Relaxed crystal structures

Hg2OsO6 (P42/mnm), relaxed in r2SCAN:
{"group": "P4_2/mnm", "cell": {"a": 4.878, "c": 10.222}, "sites": [["Hg", "4e", 0, 0, 0.3373], ["Os", "2a", 0, 0, 0], ["O", "4f", 0.2625, 0.2625, 0], ["O", "8j", 0.3156, 0.3156, 0.3648]]}

WSb2O6 (P42/mnm), relaxed in r2SCAN:
{"group": "P4_2/mnm", "cell": {"a": 4.775, "c": 11.833}, "sites": [["Sb", "4e", 0, 0, 0.3632], ["W", "2a", 0, 0, 0], ["O", "4f", 0.3045, 0.3045, 0], ["O", "8j", 0.3092, 0.3092, 0.3858]]}

Na3Ba4O2 (P42/mnm), relaxed in r2SCAN:
{"group": "P4_2/mnm", "cell": {"a": 6.274, "c": 19.266}, "sites": [["O", "4e", 0, 0, 0.25], ["Na", "2a", 0, 0, 0], ["Na", "4f", 0.3271, 0.3271, 0], ["Ba", "8j", 0.2498, 0.2498, 0.3168]]}

NaBa2(O2)3 (P42/mnm), relaxed in r2SCAN:
{"group": "P4_2/mnm", "cell": {"a": 4.48, "c": 15.265}, "sites": [["Ba", "4e", 0, 0, 0.3297], ["Na", "2a", 0, 0, 0], ["O", "4f", 0.3939, 0.3939, 0], ["O", "8j", 0.3858, 0.3858, 0.3425]]}

Bi2TeO6 (P42/mnm), relaxed in r2SCAN:
{"group": "P4_2/mnm", "cell": {"a": 5.07, "c": 10.391}, "sites": [["Bi", "4e", 0, 0, 0.3357], ["Te", "2a", 0, 0, 0], ["O", "4f", 0.2718, 0.2718, 0], ["O", "8j", 0.3201, 0.3201, 0.3608]]}

Tl2TeO6 (P42/mnm), relaxed in PBEsol:
{"group": "P4_2/mnm", "cell": {"a": 4.94, "c": 9.966}, "sites": [["Tl", "4e", 0, 0, 0.3347], ["Te", "2a", 0, 0, 0], ["O", "4f", 0.2799, 0.2799, 0], ["O", "8j", 0.3167, 0.3167, 0.3521]]}
